Relaxed point defects in La2Sb4Au (P-4m2)

Each is one defect in a periodic cell, named by the atoms that it adds and removes. Nearby atoms may have rearranged, and its site needn't be the most stable one. Unless it was free, the lattice is the bulk crystal's, which may come from another functional.

One La vacancy (Au8La15Sb32), relaxed in r2SCAN:
55
Lattice="-9.0172 -9.0172 0 0 9.0172 10.0886 -18.0344 18.0344 20.1772" pbc="T T T"
Sb -9.017 -8.961 0.042
Au -13.522 -4.503 5.048
Au -9.017 -0.011 5.058
Sb -13.526 -2.254 6.535
Sb -9.017 -2.288 6.536
Sb -9.017 2.254 6.556
Sb -4.529 2.254 6.558
La -11.251 -0.001 7.494
La -6.783 -0.001 7.494
La -6.783 4.51 7.494
La -2.245 4.494 7.458
Sb -13.56 -0.008 10.077
Sb -15.76 2.254 10.082
Sb -9.017 4.452 10.131
Sb -6.767 6.781 10.086
Sb -9.017 8.986 10.094
Sb -11.239 2.254 10.17
La -9.017 6.708 12.711
La -13.526 6.763 12.717
La -9.017 11.271 12.708
La -4.534 11.271 12.693
Sb -11.262 4.412 13.639
Sb -15.786 4.523 13.628
Sb -11.265 9.003 13.628
Sb -6.769 9.003 13.628
Au -13.529 9.012 15.136
Au -9.017 13.537 15.146
Sb -22.543 6.763 16.623
Sb -18.034 6.797 16.624
Sb -13.506 11.271 16.647
Sb -18.034 11.271 16.685
La -20.279 9.032 17.547
La -15.789 9.032 17.547
La -15.789 13.511 17.547
La -11.251 13.527 17.582
Sb -22.509 9.009 20.166
Sb -20.309 11.271 20.171
Sb -22.509 13.534 20.166
Sb -13.56 13.534 20.166
Sb -18.034 13.557 20.183
Sb -20.284 15.762 20.175
Sb -15.784 15.762 20.175
Sb -11.267 15.798 20.175
Sb -24.83 11.271 20.258
La -22.543 15.78 22.805
La -18.034 15.834 22.799
La -13.5 20.289 22.781
Sb -24.807 13.429 23.728
Sb -20.283 13.54 23.717
Sb -20.279 18.131 23.728
Sb -15.789 18.131 23.728
Au -22.546 13.531 25.225
Au -22.54 18.029 25.225
Au -18.034 18.089 25.172
Au -18.034 22.489 25.172
